Relaxed crystal structures

PtTe2 (P-3m1), relaxed in r2SCAN+rVV10:
{"group": "P-3m1", "cell": {"a": 4.041, "c": 5.301}, "sites": [["Pt", "1a", 0, 0, 0], ["Te", "2d", "1/3", "2/3", 0.2569]]}

Pd2Se3 (Pmmn), relaxed in r2SCAN+rVV10:
{"group": "Pmmn", "origin": 2, "cell": {"a": 5.894, "b": 5.995, "c": 6.701}, "sites": [["Pd", "4c", 0, 0, 0], ["Se", "2a", 0.25, 0.25, 0.2043], ["Se", "4e", 0.25, 0.0516, 0.7129]]}

Pd2Se3 (Cmcm), relaxed in r2SCAN+rVV10:
{"group": "Cmcm", "cell": {"a": 6.091, "b": 12.762, "c": 5.851}, "sites": [["Pd", "8d", 0.25, 0.25, 0], ["Se", "4c", 0, 0.3565, 0.25], ["Se", "8g", 0.1949, 0.0989, 0.25]]}

Ba2PdCu (R3m), relaxed in r2SCAN+rVV10:
{"group": "R3m", "cell": {"a": 4.487, "c": 24.884}, "sites": [["Ba", "3a", 0, 0, 0], ["Ba", "3a", 0, 0, 0.1631], ["Pd", "3a", 0, 0, 0.4146], ["Cu", "3a", 0, 0, 0.7483]]}

BaCu (R-3m), relaxed in r2SCAN+rVV10:
{"group": "R-3m", "cell": {"a": 4.419, "c": 24.69}, "sites": [["Ba", "6c", 0, 0, 0.0837], ["Cu", "6c", 0, 0, 0.3332]]}

Ba (Im-3m), no spin, relaxed in r2SCAN+rVV10:
{"group": "Im-3m", "cell": {"a": 5.006}, "sites": [["Ba", "2a", 0, 0, 0]]}
